Relaxed structures from a DFT study of a free-standing (001) film of 3 cation layers cut from polar orthorhombic (Pca21) ZrO2; polar axis c, with 2 H2O taken up on each face and 1 × (H⁺ taken off on the positive face and H⁺ added on the negative face) per 27 Å² cell

They can include metastable forms, forms that only their symmetry keeps from distorting, and reference structures, such as a clean host or a free molecule. Many lattices were held, and may come from another functional. Learned potentials proposed many of the starting structures, and made any amorphous part.

A film (8 H, 16 O and 6 Zr atoms), relaxed in r2SCAN+rVV10:
30
Lattice="5.0622 0 0 0 5.2732 0 0 0 23.7" pbc="T T F"
H 2.432 1.266 6.975
O 2.18 1.446 7.885
O 2.902 4.061 7.92
H 3.629 4.727 7.933
H 1.04 2.61 8.106
O 0.444 3.267 8.549
O 4.681 0.677 8.682
Zr 1.368 5.087 9.149
Zr 3.69 2.404 9.168
O 2.311 1.232 10.417
O 2.726 3.85 10.462
O 0.386 4.589 11.029
O 4.655 1.977 11.079
Zr 3.738 0.156 11.69
Zr 1.33 2.803 11.718
O 2.303 1.39 13.021
O 2.749 4.047 13.007
O 4.73 0.737 13.529
O 0.291 3.408 13.496
Zr 3.704 2.452 14.244
Zr 1.36 5.074 14.21
O 2.741 0.844 15.535
O 2.286 3.494 15.458
H 1.557 2.931 15.797
H 4.191 0.001 15.89
O 4.974 2.418 15.996
O 0.042 4.933 16.072
H 4.999 3.947 16.273
H 2.376 1.022 16.406
H 4.727 1.846 16.725

A film (8 H, 16 O and 6 Zr atoms), relaxed in r2SCAN+rVV10:
30
Lattice="5.0622 0 0 0 5.2732 0 0 0 23.4" pbc="T T F"
H 2.422 1.276 7.004
O 2.179 1.448 7.918
O 2.901 4.061 7.945
H 3.626 4.726 7.963
H 1.043 2.612 8.158
O 0.449 3.269 8.604
O 4.679 0.676 8.746
Zr 3.688 2.41 9.208
Zr 1.374 5.093 9.191
O 2.309 1.249 10.439
O 2.736 3.867 10.486
O 4.648 1.992 11.142
O 0.406 4.604 11.103
Zr 3.736 0.167 11.727
Zr 1.342 2.81 11.756
O 2.313 1.373 13.013
O 2.761 4.026 13.019
O 4.705 0.712 13.619
O 0.363 3.365 13.601
Zr 1.389 5.1 14.229
Zr 3.708 2.464 14.281
O 2.232 1.31 15.535
O 2.698 3.927 15.508
H 0.598 2.057 15.997
O 4.716 2.262 16.129
O 0.319 4.794 16.24
H 4.949 3.888 16.324
H 4.74 0.239 16.382
H 2.531 1.007 16.396
H 2.43 3.664 16.391

A film (8 H, 16 O and 6 Zr atoms), relaxed in r2SCAN+rVV10:
30
Lattice="5.0622 0 0 0 5.2732 0 0 0 23.8" pbc="T T F"
H 2.428 1.264 6.978
O 2.177 1.445 7.888
O 2.9 4.062 7.928
H 3.626 4.728 7.942
H 1.038 2.61 8.118
O 0.445 3.267 8.565
O 4.678 0.676 8.692
Zr 3.685 2.405 9.175
Zr 1.367 5.09 9.159
O 2.309 1.237 10.416
O 2.728 3.856 10.47
O 4.652 1.979 11.085
O 0.391 4.596 11.053
Zr 3.734 0.161 11.7
Zr 1.326 2.802 11.724
O 2.305 1.392 13.001
O 2.763 4.035 13.019
O 4.741 0.746 13.546
O 0.308 3.381 13.527
Zr 1.366 5.076 14.202
Zr 3.694 2.449 14.254
O 2.655 0.896 15.487
O 2.313 3.54 15.525
H 1.615 2.951 15.876
H 3.205 0.299 16.009
O 4.916 2.321 16.076
O 0.153 5.167 16.158
H 0.055 0.957 16.264
H 4.361 2.684 16.775
H 0.775 4.851 16.822
